Relaxed structures from a DFT study of the Σ7 (321)[-111] symmetric tilt grain boundary in rock-salt TaC

They can include metastable forms and reference structures, such as a clean host or a free molecule. Learned potentials proposed many of the starting structures, and made any amorphous part.

One form of the boundary (40 C and 40 Ta atoms), relaxed in r2SCAN:
80
Lattice="5.1521 4.8194 0 -2.5761 4.8194 0 0 0 24.3224" pbc="T T T"
Ta 2.6 3.947 0.301
C -1.294 3.962 0.278
Ta -0.024 5.691 0.825
C 3.87 5.677 0.848
Ta -0.009 2.575 1.501
C 1.293 7.397 1.45
C 1.276 4.306 2.056
Ta 2.574 9.117 2.089
Ta 2.577 6.064 2.595
C -1.288 6.017 2.667
C -1.28 2.926 3.261
Ta 2.6 2.866 3.287
C 3.898 4.628 3.782
Ta 0.028 4.673 3.831
Ta 0.033 1.521 4.453
C 1.229 6.383 4.485
C 1.319 3.247 5.028
Ta 2.522 8.057 5.05
Ta 2.587 5.011 5.338
C -1.372 5.072 5.852
Ta -0.045 3.569 6.644
C 3.783 3.688 6.644
C 3.75 6.71 6.644
Ta -0.156 6.845 6.644
C -1.372 5.072 7.436
Ta 2.587 5.011 7.95
Ta 2.522 8.057 8.238
C 1.319 3.247 8.259
Ta 0.033 1.521 8.835
C 1.229 6.383 8.803
C 3.898 4.628 9.505
Ta 0.028 4.673 9.457
C -1.28 2.926 10.027
Ta 2.6 2.866 10.001
C -1.288 6.017 10.62
Ta 2.577 6.064 10.693
C 1.276 4.306 11.231
Ta 2.574 9.117 11.198
Ta -0.009 2.575 11.786
C 1.293 7.397 11.837
C 3.87 5.677 12.439
Ta -0.024 5.691 12.462
Ta 2.6 3.947 12.986
C -1.294 3.962 13.009
C 1.284 2.242 13.612
Ta 2.585 7.064 13.663
C 1.3 5.333 14.217
Ta 0.002 0.522 14.251
Ta 0 3.574 14.756
C 3.864 3.621 14.828
C 3.856 6.713 15.422
Ta -0.024 6.773 15.448
C -1.322 5.011 15.943
Ta 2.548 4.966 15.992
C 1.347 3.255 16.646
Ta 2.543 8.118 16.614
Ta 0.054 1.582 17.211
C 1.257 6.391 17.189
Ta -0.011 4.627 17.499
C 3.948 4.567 18.013
Ta 2.732 2.793 18.805
C -1.174 2.928 18.805
C -1.207 5.951 18.805
Ta 2.621 6.07 18.805
C 3.948 4.567 19.597
Ta -0.011 4.627 20.111
Ta 0.054 1.582 20.399
C 1.257 6.391 20.42
C 1.347 3.255 20.964
Ta 2.543 8.118 20.996
Ta 2.548 4.966 21.618
C -1.322 5.011 21.667
C 3.856 6.713 22.188
Ta -0.024 6.773 22.162
C 3.864 3.621 22.781
Ta 0 3.574 22.854
Ta 0.002 0.522 23.359
C 1.3 5.333 23.393
Ta 2.585 7.064 23.947
C 1.284 2.242 23.998

One form of the boundary (40 C and 40 Ta atoms), relaxed in r2SCAN:
80
Lattice="5.1521 4.8194 0 -2.5761 4.8194 0 0 0 25.1305" pbc="T T T"
C 0.096 1.572 0.315
Ta 1.405 6.372 0.35
Ta 1.414 3.278 0.863
C 2.681 8.113 0.894
Ta -1.166 4.978 1.525
C 2.687 5.001 1.507
C 0.115 6.721 2.081
Ta 3.948 6.744 2.095
C 0.127 3.608 2.689
Ta 1.371 8.484 2.724
C 0.105 0.531 3.303
Ta 1.383 5.334 3.297
Ta 1.408 2.212 3.844
C 2.7 7.077 3.836
C 2.658 4 4.526
Ta -1.099 3.912 4.559
C 0.117 5.651 5.135
Ta 3.975 5.803 5.122
Ta 1.438 7.371 5.506
C 0.147 2.6 5.75
Ta 1.478 4.288 6.208
C 2.69 9.137 6.156
Ta -1.25 5.989 6.795
C 2.542 6.126 6.887
C 2.538 9.097 7.561
Ta 1.17 7.336 8.299
Ta 3.581 5.571 8.652
C -0.133 5.666 8.668
C 2.43 3.942 9.255
Ta -1.445 4.111 9.318
C 2.503 7.036 9.892
Ta 1.237 2.281 9.976
C -0.109 0.515 10.456
Ta 1.186 5.267 10.468
C -0.11 3.602 11.079
Ta 3.783 3.596 11.126
Ta 3.772 6.689 11.585
C -0.126 6.711 11.671
Ta -1.397 4.975 12.281
C 2.482 4.982 12.279
Ta 1.171 3.266 12.916
C 2.481 8.067 12.88
Ta 1.162 6.36 13.429
C -0.105 1.526 13.459
C -0.111 4.638 14.072
Ta 3.742 4.661 14.09
C 2.461 2.918 14.647
Ta -1.372 2.895 14.661
Ta 1.205 1.154 15.29
C 2.449 6.031 15.255
Ta 1.193 4.305 15.862
C 2.471 9.108 15.869
C -0.124 2.562 16.401
Ta 1.168 7.426 16.409
C -0.082 5.639 17.091
Ta 3.675 5.727 17.124
Ta -1.399 3.836 17.687
C 2.459 3.988 17.7
Ta 1.138 2.268 18.071
C 2.429 7.039 18.315
C -0.114 0.502 18.721
Ta 1.098 5.351 18.773
Ta 3.826 3.65 19.36
C 0.034 3.513 19.452
C 0.039 0.541 20.126
Ta 1.406 2.303 20.864
C 2.71 3.973 21.234
Ta -1.005 4.068 21.217
C 0.146 5.697 21.82
Ta 4.021 5.528 21.883
C 0.073 2.603 22.457
Ta 1.339 7.358 22.542
Ta 1.39 4.372 23.033
C 2.686 9.124 23.021
C 2.686 6.037 23.644
Ta -1.207 6.043 23.691
Ta -1.196 2.95 24.15
C 2.702 2.928 24.236
C 0.094 4.657 24.844
Ta 3.973 4.664 24.846

One form of the boundary (40 C and 40 Ta atoms), relaxed in r2SCAN:
80
Lattice="5.1521 4.8194 0 -2.5761 4.8194 0 0 0 24.7485" pbc="T T T"
C -0.067 3.034 0.007
Ta 1.252 7.81 -0.002
Ta 1.216 4.781 0.561
C 2.526 9.575 0.562
Ta 1.203 1.697 1.226
C 2.518 6.464 1.18
Ta -1.394 3.361 1.827
C 2.524 3.375 1.754
C -0.068 5.103 2.35
Ta 3.794 5.067 2.322
C -0.077 1.994 2.988
Ta 1.232 6.774 3.055
Ta 1.233 3.772 3.582
C 2.5 8.551 3.569
Ta -1.262 5.529 4.144
C 2.511 5.416 4.167
Ta 3.763 7.063 4.687
C 2.507 2.37 4.84
C -0.03 4.015 5.219
Ta 3.776 4.047 5.219
C -0.116 1.068 5.999
Ta 1.156 2.822 6.653
Ta -1.286 4.43 6.75
C 2.575 7.64 6.846
C -0.018 1.156 7.525
Ta 1.402 6.025 7.677
C 0.152 4.179 8.217
Ta 3.94 4.144 8.331
C 0.05 7.267 8.666
Ta -1.191 2.444 8.84
C 2.61 5.579 9.346
Ta -1.17 5.603 9.409
Ta 1.404 3.797 9.878
C 2.644 8.686 9.989
C 0.084 2.126 10.575
Ta 1.353 6.956 10.589
C 0.076 5.22 11.16
Ta 3.89 5.233 11.164
Ta -1.251 3.505 11.719
C 2.655 3.5 11.774
Ta 1.325 1.829 12.372
C 2.643 6.605 12.381
C 0.05 0.064 12.936
Ta 1.36 4.858 12.936
C 0.058 3.174 13.554
Ta 1.373 7.942 13.6
C 0.052 6.264 14.128
Ta 3.97 6.278 14.202
C 2.644 4.536 14.724
Ta -1.218 4.572 14.696
Ta 1.344 2.865 15.43
C 2.654 7.645 15.362
C 0.076 1.087 15.944
Ta 1.343 5.866 15.957
Ta 3.838 4.109 16.518
C 0.065 4.222 16.541
Ta -1.187 2.576 17.061
C 0.069 7.269 17.214
Ta -1.2 5.592 17.593
C 2.606 5.624 17.593
C 2.692 8.57 18.373
Ta 1.42 6.816 19.027
Ta 3.862 5.209 19.125
C 0.001 1.999 19.22
C 2.594 8.483 19.899
Ta 1.174 3.614 20.051
C 2.424 5.46 20.591
Ta -1.364 5.494 20.705
C 2.526 2.371 21.04
Ta 3.767 7.194 21.214
C -0.034 4.06 21.72
Ta 3.746 4.036 21.783
Ta 1.172 5.842 22.253
C -0.068 0.953 22.363
C 2.492 7.512 22.949
Ta 1.223 2.682 22.963
Ta -1.314 4.406 23.539
C 2.5 4.419 23.534
C -0.079 6.139 24.148
Ta 3.827 6.134 24.093

One form of the boundary (80 C and 80 Ta atoms), relaxed in r2SCAN:
160
Lattice="7.7282 0 0 2.5761 9.6387 0 0 0 24.5015" pbc="T T T"
C 1.289 0.167 0.338
Ta 2.553 5.015 0.341
C 6.442 4.99 0.33
Ta 5.151 0.163 0.363
C 6.45 1.891 0.901
Ta 2.559 1.891 0.95
C 3.84 6.716 0.956
Ta 7.709 6.725 0.979
C 3.868 3.611 1.52
Ta 7.748 3.661 1.468
Ta 5.15 8.462 1.496
C 9.003 8.433 1.574
C 3.868 0.51 2.132
C 9.011 5.338 2.143
Ta 7.769 0.449 2.167
Ta 5.191 5.277 2.154
C 1.315 2.222 2.674
Ta 5.21 2.238 2.692
C 6.464 7.041 2.693
Ta 2.575 7.056 2.738
Ta 2.653 3.9 3.312
C 6.398 3.963 3.333
C 3.808 8.783 3.371
Ta 7.753 8.759 3.361
C 3.872 5.646 3.932
Ta 2.517 0.85 3.963
C 6.45 0.855 3.95
Ta 7.631 5.639 3.967
Ta 7.74 2.608 4.242
Ta 5.148 7.413 4.251
C 3.877 2.624 4.365
C 8.914 7.495 4.77
C 1.202 1.293 5.568
Ta 5.01 1.276 5.568
C 8.835 4.324 5.568
Ta 4.843 4.367 5.568
Ta 2.488 5.97 5.568
C 6.29 6.036 5.568
C 6.29 9.15 5.568
Ta 10.058 9.325 5.568
C 8.914 7.495 6.366
C 3.877 2.624 6.772
Ta 7.74 2.608 6.894
Ta 5.148 7.413 6.885
Ta 2.517 0.85 7.174
C 6.45 0.855 7.186
C 3.872 5.646 7.204
Ta 7.631 5.639 7.17
Ta 2.653 3.9 7.825
C 6.398 3.963 7.803
C 3.808 8.783 7.766
Ta 7.753 8.759 7.775
Ta 5.21 2.238 8.445
C 6.464 7.041 8.444
Ta 2.575 7.056 8.399
C 1.315 2.222 8.463
Ta 7.769 0.449 8.97
C 3.868 0.51 9.005
Ta 5.191 5.277 8.983
C 9.011 5.338 8.994
C 3.868 3.611 9.617
C 9.003 8.433 9.563
Ta 5.15 8.462 9.641
Ta 7.748 3.661 9.669
Ta 2.559 1.891 10.186
C 6.45 1.891 10.236
C 3.84 6.716 10.18
Ta 7.709 6.725 10.157
C 1.289 0.167 10.799
Ta 5.151 0.163 10.774
Ta 2.553 5.015 10.795
C 6.442 4.99 10.807
C 1.309 3.257 11.423
Ta 5.136 3.281 11.448
Ta 2.551 8.104 11.411
C 6.437 8.095 11.401
Ta 5.168 6.358 11.94
C 3.867 1.544 11.987
Ta 7.753 1.535 11.976
C 8.996 6.382 11.964
C 3.862 4.649 12.58
Ta 7.751 4.624 12.592
Ta 5.153 9.475 12.614
C 9.015 9.472 12.589
Ta 2.596 2.914 13.23
C 6.464 2.923 13.207
C 3.855 7.748 13.152
Ta 7.745 7.747 13.201
Ta 5.155 1.176 13.746
Ta 2.556 5.978 13.718
C 1.301 1.206 13.825
C 6.437 6.028 13.77
C 1.294 4.3 14.394
Ta 5.113 4.362 14.405
C 6.436 9.129 14.383
Ta 2.535 9.189 14.418
C 3.841 2.598 14.944
Ta 5.095 7.401 14.942
C 8.99 7.416 14.924
Ta 7.729 2.582 14.988
Ta 2.552 0.88 15.612
C 6.496 0.856 15.621
C 3.906 5.676 15.584
Ta 7.651 5.739 15.563
Ta 2.673 3.999 16.218
C 6.432 3.993 16.183
C 3.854 8.784 16.201
Ta 7.787 8.789 16.213
Ta 5.157 2.225 16.502
Ta 2.564 7.031 16.493
C 6.427 7.015 16.616
C 1.39 2.144 17.021
Ta 0.246 0.314 17.819
C 4.014 0.488 17.819
C 4.014 3.602 17.819
Ta 7.816 3.669 17.819
C 1.469 5.315 17.819
Ta 5.461 5.272 17.819
C 9.103 8.346 17.819
Ta 5.294 8.363 17.819
C 1.39 2.144 18.617
C 6.427 7.015 19.022
Ta 5.157 2.225 19.136
Ta 2.564 7.031 19.145
Ta 2.673 3.999 19.421
C 3.854 8.784 19.437
Ta 7.787 8.789 19.425
C 6.432 3.993 19.455
Ta 2.552 0.88 20.026
C 6.496 0.856 20.017
C 3.906 5.676 20.054
Ta 7.651 5.739 20.075
Ta 7.729 2.582 20.65
C 3.841 2.598 20.694
Ta 5.095 7.401 20.696
C 8.99 7.416 20.714
C 1.294 4.3 21.245
Ta 5.113 4.362 21.234
Ta 2.535 9.189 21.221
C 6.436 9.129 21.255
C 1.301 1.206 21.814
Ta 5.155 1.176 21.892
Ta 2.556 5.978 21.92
C 6.437 6.028 21.868
Ta 2.596 2.914 22.408
C 6.464 2.923 22.431
Ta 7.745 7.747 22.437
C 3.855 7.748 22.487
Ta 7.751 4.624 23.046
Ta 5.153 9.475 23.025
C 9.015 9.472 23.05
C 3.862 4.649 23.058
C 3.867 1.544 23.651
Ta 7.753 1.535 23.662
Ta 5.168 6.358 23.698
C 8.996 6.382 23.674
C 1.309 3.257 24.215
Ta 5.136 3.281 24.191
Ta 2.551 8.104 24.227
C 6.437 8.095 24.238

The cleaved cell (40 C and 40 Ta atoms, net moment 0.3 μB), relaxed in r2SCAN with forces of up to 0.11 eV/Å left:
80
Lattice="5.1521 4.8194 0 -2.5761 4.8194 0 0 0 38.1305" pbc="T T F"
C 2.32 9.016 6.676
Ta 1.222 7.479 7.245
Ta 3.767 5.537 7.806
C 2.447 3.902 8.187
Ta -1.485 3.945 8.288
C 2.479 7.067 8.835
Ta 1.222 2.295 8.979
C -0.084 0.496 9.428
Ta 1.255 5.266 9.482
C -0.101 3.606 10.035
Ta 3.766 3.587 10.109
C -0.122 6.695 10.643
Ta 3.764 6.714 10.61
Ta -1.39 4.974 11.2
C 2.461 4.992 11.26
Ta 1.158 3.261 11.869
C 2.473 8.074 11.862
C -0.103 1.518 12.439
Ta 1.139 6.362 12.43
C -0.117 4.637 13.043
Ta 3.733 4.666 13.06
Ta -1.374 2.908 13.648
C 2.449 2.922 13.622
C 2.445 6.033 14.229
Ta 1.196 1.151 14.273
C 2.457 9.112 14.842
Ta 1.189 4.299 14.854
C -0.138 2.564 15.378
Ta 1.163 7.422 15.396
C -0.094 5.643 16.063
Ta 3.664 5.731 16.098
Ta -1.409 3.845 16.662
C 2.456 3.993 16.686
Ta 1.132 2.275 17.045
C 2.422 7.042 17.297
C -0.119 0.506 17.704
Ta 1.08 5.356 17.755
Ta 3.815 3.649 18.336
C 0.024 3.514 18.432
C 0.018 0.526 19.11
Ta 1.392 2.294 19.842
C 2.691 3.959 20.219
Ta -1.017 4.059 20.199
C 0.127 5.69 20.805
Ta 4.004 5.513 20.864
C 0.057 2.598 21.436
Ta 1.324 7.347 21.526
Ta 1.368 4.363 22.029
C 2.669 9.114 21.998
C 2.673 6.027 22.62
Ta -1.233 6.037 22.667
Ta -1.221 2.947 23.132
C 2.688 2.92 23.221
C 0.083 4.653 23.816
Ta 3.966 4.661 23.827
C 0.068 1.567 24.433
Ta 1.397 6.375 24.465
Ta 1.385 3.265 24.977
C 2.659 8.097 25.012
Ta -1.155 4.929 25.602
C 2.673 4.995 25.62
C 0.101 6.718 26.2
Ta 3.929 6.736 26.22
C 0.103 3.611 26.788
Ta 1.373 8.507 26.877
C 0.09 0.522 27.401
Ta 1.374 5.344 27.441
Ta 1.343 2.188 27.886
C 2.65 7.08 28.023
Ta -1.149 3.872 28.633
C 2.679 3.977 28.608
C 0.069 5.652 29.101
Ta 3.852 5.773 29.433
Ta 1.505 7.596 29.79
C 0.128 2.542 29.869
Ta 1.35 4.263 30.185
C 2.718 9.228 30.355
Ta -1.091 5.998 30.733
C 2.38 5.987 31.041
C 1.08 6.075 31.454

The cleaved cell (40 C and 40 Ta atoms), relaxed in r2SCAN:
80
Lattice="5.1521 4.8194 0 -2.5761 4.8194 0 0 0 38.1305" pbc="T T F"
C 2.287 9.088 6.964
Ta 1.18 7.431 7.625
C -0.111 5.751 7.993
Ta 3.765 5.537 8.111
Ta -1.404 4.13 8.469
C 2.506 3.921 8.6
C 2.478 7.05 9.165
Ta 1.26 2.257 9.266
C -0.097 0.505 9.734
Ta 1.21 5.232 9.762
C -0.119 3.618 10.349
Ta 3.798 3.59 10.441
Ta 3.759 6.761 10.913
C -0.112 6.712 10.973
Ta -1.41 4.987 11.516
C 2.472 4.999 11.571
Ta 1.164 3.276 12.224
C 2.487 8.08 12.196
C -0.1 1.525 12.754
Ta 1.161 6.358 12.761
C -0.113 4.646 13.358
Ta 3.746 4.672 13.363
C 2.463 2.93 13.941
Ta -1.36 2.916 13.961
C 2.455 6.036 14.546
Ta 1.211 1.153 14.578
Ta 1.197 4.3 15.172
C 2.474 9.112 15.166
C -0.125 2.563 15.694
Ta 1.17 7.432 15.7
C -0.079 5.642 16.385
Ta 3.672 5.731 16.406
Ta -1.39 3.839 16.998
C 2.466 3.993 17.006
Ta 1.144 2.271 17.358
C 2.432 7.045 17.607
C -0.108 0.504 18.014
Ta 1.1 5.352 18.071
C 0.03 3.51 18.74
Ta 3.831 3.649 18.651
C 0.029 0.541 19.422
Ta 1.402 2.305 20.154
C 2.701 3.975 20.521
Ta -1.009 4.067 20.51
C 0.142 5.695 21.107
Ta 4.014 5.523 21.176
C 0.07 2.607 21.748
Ta 1.331 7.36 21.835
Ta 1.388 4.373 22.332
C 2.682 9.123 22.31
C 2.686 6.036 22.93
Ta -1.216 6.043 22.971
Ta -1.207 2.946 23.441
C 2.696 2.925 23.531
C 0.092 4.658 24.135
Ta 3.972 4.661 24.143
C 0.084 1.572 24.737
Ta 1.415 6.372 24.765
Ta 1.405 3.265 25.282
C 2.679 8.105 25.316
Ta -1.162 4.966 25.929
C 2.683 5.005 25.927
C 0.115 6.729 26.498
Ta 3.948 6.76 26.541
C 0.129 3.616 27.098
Ta 1.376 8.499 27.147
C 0.1 0.519 27.712
Ta 1.357 5.356 27.714
Ta 1.4 2.212 28.229
C 2.676 7.069 28.324
Ta -1.114 3.88 28.947
C 2.683 3.966 28.915
C 0.112 5.679 29.514
Ta 3.975 5.705 29.605
Ta 1.574 7.413 30.101
C 0.162 2.55 30.164
Ta 1.488 4.326 30.514
C 2.744 9.21 30.65
Ta -1.235 5.984 31.047
C 2.506 5.959 31.166
